Relaxed structures from a DFT study of an adlayer of Me-amd on Ni(111)

They can include metastable forms and reference structures, such as a clean host or a free molecule. Learned potentials proposed many of the starting structures, and made any amorphous part.

A slab (C12H27N6Ni64, net moment 40 μB), relaxed in rev-vdW-DF2 with the first 32 atoms held:
109
Lattice="9.8909 0 0 -4.9455 8.5658 0 0 0 25" pbc="T T F"
Ni 0 0 6
Ni 2.473 0 6
Ni 4.946 0 6
Ni 7.418 0 6
Ni -1.236 2.141 6
Ni 1.236 2.141 6
Ni 3.709 2.141 6
Ni 6.182 2.141 6
Ni -2.473 4.283 6
Ni 0 4.283 6
Ni 2.473 4.283 6
Ni 4.946 4.283 6
Ni -3.709 6.424 6
Ni -1.236 6.424 6
Ni 1.236 6.424 6
Ni 3.709 6.424 6
Ni 0 1.428 8.019
Ni 2.473 1.428 8.019
Ni 4.946 1.428 8.019
Ni 7.418 1.428 8.019
Ni -1.236 3.569 8.019
Ni 1.236 3.569 8.019
Ni 3.709 3.569 8.019
Ni 6.182 3.569 8.019
Ni -2.473 5.71 8.019
Ni 0 5.71 8.019
Ni 2.473 5.71 8.019
Ni 4.946 5.71 8.019
Ni -3.709 7.852 8.019
Ni -1.236 7.852 8.019
Ni 1.236 7.852 8.019
Ni 3.709 7.852 8.019
Ni 6.182 0.701 10.01
Ni 4.922 2.832 10.036
Ni 7.432 2.841 10.029
Ni -1.209 4.992 10.035
Ni 1.242 4.964 10.049
Ni 3.701 4.984 10.018
Ni 6.188 4.997 9.995
Ni 0.011 7.14 10.012
Ni 2.481 7.133 9.989
Ni -2.463 7.168 10.04
Ni 4.954 7.159 10.028
Ni 1.234 0.707 10.072
Ni 3.713 0.707 10.064
Ni 8.682 0.73 10.05
Ni -0.026 2.871 10.103
Ni 2.476 2.855 10.064
Ni 1.266 6.408 11.947
Ni 2.496 8.548 11.943
Ni 6.17 2.141 11.959
Ni 1.195 2.163 11.976
Ni -2.476 4.294 11.965
Ni 4.985 4.276 11.966
Ni -3.686 6.407 11.978
Ni -1.243 6.427 11.97
Ni 3.729 6.414 11.958
Ni 3.707 2.092 12.139
Ni 2.535 4.288 12.146
Ni 0.078 8.514 12.093
Ni 2.493 0.013 12.154
Ni 8.61 2.131 12.222
Ni 0.024 4.328 12.24
Ni 4.941 8.528 12.184
N 3.053 1.04 13.868
H 1.242 2.144 14.027
N 0.11 8.467 14.002
N 8.292 1.777 14.118
N 2.61 4.529 14.057
N 0.309 4.783 14.131
H 4.689 4.77 14.147
H 1.963 7.495 14.104
N 4.671 8.436 14.102
H 6.975 3.401 14.175
H -1.741 5.161 14.225
H 5.895 6.74 14.194
C 4.04 0.463 14.622
C 2.002 1.668 14.672
C 3.879 4.29 14.728
C 8.891 0.772 14.771
C 7.262 2.55 14.81
H 4.129 3.215 14.755
C 1.492 4.725 14.761
C 1.191 7.891 14.785
C -0.87 5.184 14.895
C 5.298 7.372 14.873
H 6.34 1.961 14.97
H 1.486 0.937 15.3
H 2.411 2.443 15.328
H -0.805 6.216 15.282
H 6.6 0.074 15.439
H 4.551 6.727 15.365
H 0.845 7.068 15.421
H -1.078 4.512 15.744
H -3.905 7.738 15.662
H 7.586 2.955 15.783
H 3.925 4.684 15.757
C 3.951 0.494 16.129
C 8.812 0.655 16.281
C 1.575 4.856 16.271
H 3.004 0.052 16.475
H 3.972 1.532 16.501
H 2.308 5.623 16.565
H 3.619 8.195 16.593
H -0.173 8.515 16.601
H -0.098 0.892 16.727
H 8.075 1.331 16.724
H 1.902 3.908 16.728
H 0.614 5.122 16.72

A slab (C16H36N8Ni64, net moment 40 μB), relaxed in rev-vdW-DF2 with the first 32 atoms held:
124
Lattice="9.8909 0 0 -4.9455 8.5658 0 0 0 25" pbc="T T F"
Ni 0 0 6
Ni 2.473 0 6
Ni 4.946 0 6
Ni 7.418 0 6
Ni -1.236 2.141 6
Ni 1.236 2.141 6
Ni 3.709 2.141 6
Ni 6.182 2.141 6
Ni -2.473 4.283 6
Ni 0 4.283 6
Ni 2.473 4.283 6
Ni 4.946 4.283 6
Ni -3.709 6.424 6
Ni -1.236 6.424 6
Ni 1.236 6.424 6
Ni 3.709 6.424 6
Ni 0 1.428 8.019
Ni 2.473 1.428 8.019
Ni 4.946 1.428 8.019
Ni 7.418 1.428 8.019
Ni -1.236 3.569 8.019
Ni 1.236 3.569 8.019
Ni 3.709 3.569 8.019
Ni 6.182 3.569 8.019
Ni -2.473 5.71 8.019
Ni 0 5.71 8.019
Ni 2.473 5.71 8.019
Ni 4.946 5.71 8.019
Ni -3.709 7.852 8.019
Ni -1.236 7.852 8.019
Ni 1.236 7.852 8.019
Ni 3.709 7.852 8.019
Ni 1.225 0.706 10.026
Ni 3.735 0.704 10.046
Ni 6.204 0.668 10.043
Ni 8.667 0.728 10.048
Ni 4.942 2.835 10.026
Ni -0.019 2.883 10.043
Ni 2.488 2.861 10.029
Ni 7.439 2.852 10.03
Ni -1.248 4.989 10.026
Ni 1.262 4.987 10.046
Ni 3.732 4.95 10.043
Ni 6.194 5.011 10.048
Ni 0.015 7.144 10.029
Ni 2.469 7.118 10.026
Ni 4.966 7.135 10.03
Ni -2.492 7.166 10.043
Ni 6.216 2.074 11.908
Ni 1.207 2.183 11.909
Ni 3.743 6.356 11.908
Ni -1.266 6.465 11.908
Ni 2.496 0.069 12.057
Ni 3.71 2.132 12.069
Ni 5.03 4.247 12.059
Ni 7.424 4.265 12.071
Ni 0.023 4.351 12.057
Ni 1.237 6.415 12.07
Ni 2.557 8.53 12.059
Ni 4.951 8.548 12.072
Ni -1.191 2.185 12.188
Ni 2.548 4.278 12.188
Ni -3.663 6.468 12.188
Ni 0.075 8.561 12.188
H 6.527 1.907 13.697
H 1.222 2.533 13.694
H 4.053 6.19 13.697
H -1.251 6.815 13.695
N 2.935 1.293 13.775
N 6.31 4.011 13.777
N 0.463 5.576 13.776
N 3.837 8.293 13.777
N 4.887 0.179 14.156
N -1.095 1.975 14.156
N 2.414 4.461 14.156
N -3.568 6.259 14.155
C 1.702 1.774 14.351
C 6.115 2.702 14.356
C -0.77 6.057 14.352
C 3.642 6.985 14.356
H 0.993 0.964 14.504
H 5.06 2.492 14.515
H -0.404 3.837 14.542
H 4.369 4.116 14.542
H -1.479 5.247 14.506
H 2.587 6.776 14.516
H -2.877 8.12 14.541
H 1.897 8.4 14.542
C 3.819 0.753 14.653
C 8.757 0.764 14.654
C 1.347 5.036 14.654
C 6.284 5.047 14.653
C -0.816 3.015 15.109
C 3.453 4.179 15.109
C -3.289 7.299 15.108
C 0.98 8.463 15.109
H 1.84 2.307 15.3
H 6.65 2.558 15.302
H -0.632 6.591 15.301
H 4.178 6.84 15.302
H 3.307 3.239 15.661
H -1.704 3.367 15.656
H 0.834 7.523 15.661
H -4.176 7.65 15.655
H 6.035 0.687 15.866
H -0.083 2.712 15.87
H 3.563 4.969 15.867
H -2.555 6.996 15.869
C 8.706 0.573 16.16
C 3.629 0.804 16.159
C 6.233 4.857 16.159
C 1.156 5.086 16.159
H 2.586 0.955 16.453
H 5.837 3.88 16.453
H 0.113 5.236 16.453
H 3.363 8.163 16.453
H -0.184 0.682 16.612
H 8.07 1.344 16.618
H 4.229 1.612 16.612
H 1.502 4.148 16.616
H -2.657 4.967 16.612
H 5.597 5.628 16.617
H 1.755 5.895 16.613
H -0.972 8.432 16.616

A slab (C16H36N8Ni64, net moment 40.3 μB), relaxed in rev-vdW-DF2 with the first 32 atoms held:
124
Lattice="9.8909 0 0 -4.9455 8.5658 0 0 0 25" pbc="T T F"
Ni 0 0 6
Ni 2.473 0 6
Ni 4.946 0 6
Ni 7.418 0 6
Ni -1.236 2.141 6
Ni 1.236 2.141 6
Ni 3.709 2.141 6
Ni 6.182 2.141 6
Ni -2.473 4.283 6
Ni 0 4.283 6
Ni 2.473 4.283 6
Ni 4.946 4.283 6
Ni -3.709 6.424 6
Ni -1.236 6.424 6
Ni 1.236 6.424 6
Ni 3.709 6.424 6
Ni 0 1.428 8.019
Ni 2.473 1.428 8.019
Ni 4.946 1.428 8.019
Ni 7.418 1.428 8.019
Ni -1.236 3.569 8.019
Ni 1.236 3.569 8.019
Ni 3.709 3.569 8.019
Ni 6.182 3.569 8.019
Ni -2.473 5.71 8.019
Ni 0 5.71 8.019
Ni 2.473 5.71 8.019
Ni 4.946 5.71 8.019
Ni -3.709 7.852 8.019
Ni -1.236 7.852 8.019
Ni 1.236 7.852 8.019
Ni 3.709 7.852 8.019
Ni 1.264 0.699 10.007
Ni 8.66 0.683 9.988
Ni 0.01 2.848 9.962
Ni 2.499 2.858 9.978
Ni 7.399 2.851 10.04
Ni -1.263 5.004 9.992
Ni 1.24 5.023 9.996
Ni 3.749 5.012 10.041
Ni 0.005 7.132 10.037
Ni 4.972 7.104 10.046
Ni 3.699 0.716 10.082
Ni 6.21 0.715 10.075
Ni 4.969 2.849 10.068
Ni 6.183 4.994 10.142
Ni 2.472 7.118 10.051
Ni -2.505 7.159 10.146
Ni -1.194 2.088 11.895
Ni 1.256 2.151 11.92
Ni 0.026 4.274 11.893
Ni 2.436 4.301 11.901
Ni -4.835 8.551 11.929
Ni -1.233 6.412 11.98
Ni 0.001 8.547 11.979
Ni 3.711 2.168 12.061
Ni -2.38 4.225 12.077
Ni 3.738 6.444 12.08
Ni 2.502 8.505 12.063
Ni 6.235 2.065 12.216
Ni 4.931 4.236 12.151
Ni 1.191 6.395 12.211
Ni 2.47 0.083 12.361
Ni 6.235 6.283 12.409
H -0.22 0.672 13.569
H 2.385 4.602 13.648
N 4.055 3.272 13.728
N 3.315 7.633 13.727
H -1.144 2.231 13.876
N -1.865 4.172 13.915
H -0.236 8.442 13.907
H 0.131 3.441 14.061
N 5.943 2.05 14.16
N 1.4 6.461 14.19
H -1.207 6.974 14.226
C 4.474 8.358 14.228
C 2.858 3.846 14.319
N 6.33 5.653 14.348
H 5.38 7.754 14.3
N 2.69 0.237 14.376
C -0.904 3.199 14.357
C -1.062 8.024 14.534
C 4.843 2.606 14.613
H 2.121 3.073 14.598
C 2.465 7.08 14.647
H 7.612 0.966 14.689
H -0.275 5.366 14.675
C -2.603 4.832 14.791
H 4.353 5.987 14.772
H 9.262 0.298 15.187
C 6.711 1.337 15.15
H 3.104 4.454 15.204
C 0.614 5.738 15.171
C 5.273 5.838 15.327
H -0.917 3.018 15.436
H 6.142 0.484 15.543
C 2.086 0.589 15.544
N 1.262 1.606 15.634
H 1.163 4.886 15.607
H -0.652 8.034 15.558
H 6.997 1.96 16.014
H 5.119 4.949 15.954
H 0.294 6.371 16.015
H 5.433 6.692 16.005
C 4.474 2.481 16.074
C 2.704 7.13 16.143
H 3.44 2.766 16.275
C -2.354 4.674 16.285
H 4.605 1.443 16.401
H 3.552 7.757 16.427
H -1.282 4.743 16.506
H 2.888 6.117 16.537
H -2.18 7.335 16.57
H 5.139 3.088 16.708
H 7.198 3.703 16.672
H 1.813 7.505 16.666
C -2.574 8.326 16.801
C 0.739 1.948 16.936
H 0.373 2.988 16.919
H -2.863 5.45 16.862
H -0.129 1.32 17.252
H -3.507 8.197 17.371
H 3.081 0.261 17.482
H 1.476 1.894 17.761

A slab (C16H36N8Ni64, net moment 40.4 μB), relaxed in rev-vdW-DF2 with the first 32 atoms held:
124
Lattice="9.8909 0 0 -4.9455 8.5658 0 0 0 25" pbc="T T F"
Ni 0 0 6
Ni 2.473 0 6
Ni 4.946 0 6
Ni 7.418 0 6
Ni -1.236 2.141 6
Ni 1.236 2.141 6
Ni 3.709 2.141 6
Ni 6.182 2.141 6
Ni -2.473 4.283 6
Ni 0 4.283 6
Ni 2.473 4.283 6
Ni 4.946 4.283 6
Ni -3.709 6.424 6
Ni -1.236 6.424 6
Ni 1.236 6.424 6
Ni 3.709 6.424 6
Ni 0 1.428 8.019
Ni 2.473 1.428 8.019
Ni 4.946 1.428 8.019
Ni 7.418 1.428 8.019
Ni -1.236 3.569 8.019
Ni 1.236 3.569 8.019
Ni 3.709 3.569 8.019
Ni 6.182 3.569 8.019
Ni -2.473 5.71 8.019
Ni 0 5.71 8.019
Ni 2.473 5.71 8.019
Ni 4.946 5.71 8.019
Ni -3.709 7.852 8.019
Ni -1.236 7.852 8.019
Ni 1.236 7.852 8.019
Ni 3.709 7.852 8.019
Ni 1.273 0.692 10.009
Ni 6.154 0.712 10.044
Ni 8.652 0.71 9.992
Ni 0.02 2.849 10.008
Ni 2.508 2.854 10.046
Ni 7.42 2.868 10.046
Ni 3.696 4.976 10.041
Ni -2.475 7.126 10.034
Ni 0.011 7.131 10.047
Ni 2.444 7.133 10.017
Ni 4.952 7.122 9.981
Ni 3.721 0.727 10.054
Ni 4.948 2.886 10.061
Ni -1.219 4.948 10.078
Ni 1.242 5.001 10.072
Ni 6.21 4.988 10.058
Ni 0.019 0.001 11.927
Ni 1.256 2.072 11.937
Ni -1.223 6.356 11.936
Ni 3.665 6.466 11.91
Ni 7.413 0.025 11.979
Ni -1.221 2.124 11.973
Ni 6.207 2.148 11.995
Ni -3.719 6.442 12.049
Ni 2.511 0.006 12.082
Ni 0.061 4.232 12.124
Ni 2.461 4.26 12.111
Ni 4.968 4.373 12.091
Ni -0.025 8.547 12.111
Ni 3.807 2.213 12.156
Ni 1.234 6.456 12.21
Ni -2.429 4.234 12.273
H 3.562 6.821 13.647
H 1.327 1.798 13.726
N 5.424 5.738 13.745
N 1.294 3.973 13.79
H -1.542 6.303 13.779
N -1.303 8.409 13.762
H 7.899 0.307 13.892
H 8.519 1.939 13.953
N 4.04 2.061 14.083
N 7.251 4.442 14.23
N 1.261 6.252 14.162
C 1.238 2.659 14.438
H 4.253 4.072 14.402
C 4.356 6.51 14.367
C -1.661 7.181 14.441
C 3.774 0.895 14.618
C 8.172 1.116 14.648
H 1.064 8.272 14.616
H -0.795 3.667 14.679
C 1.318 5.034 14.659
C 6.27 5.196 14.669
H -2.708 7.233 14.756
H 4.718 7.453 14.82
H 0.313 2.449 14.981
C 4.325 3.154 14.978
H 7.203 1.464 15.068
H 2.051 2.507 15.145
H 3.813 5.92 15.122
C 1.37 7.347 15.109
C -1.644 4.066 15.217
H -1.036 6.97 15.318
H 5.34 3.053 15.393
N 9.196 0.709 15.496
H 2.399 7.47 15.482
H 3.623 3.233 15.822
H -1.3 4.934 15.797
H 7.886 3.307 15.931
H 0.742 7.197 16.001
C 3.539 0.697 16.096
C 6.045 5.486 16.137
C 1.41 4.832 16.156
H 2.489 0.391 16.285
H 5.959 6.567 16.35
H 1.348 3.784 16.459
H 5.094 5.046 16.474
H 2.35 5.257 16.545
H -0.763 8.477 16.514
H 3.732 1.601 16.676
H 0.598 5.37 16.669
C 9.095 0.526 16.822
H 6.833 5.068 16.769
H 7.017 1.234 16.967
N 0.273 0.042 17.436
C 7.826 0.846 17.601
H 2.504 8.513 18.116
H 8.033 1.591 18.386
C -4.731 8.4 18.864
H 4.371 7.684 19.179
H -3.77 7.99 19.209
H 0.035 0.766 19.442
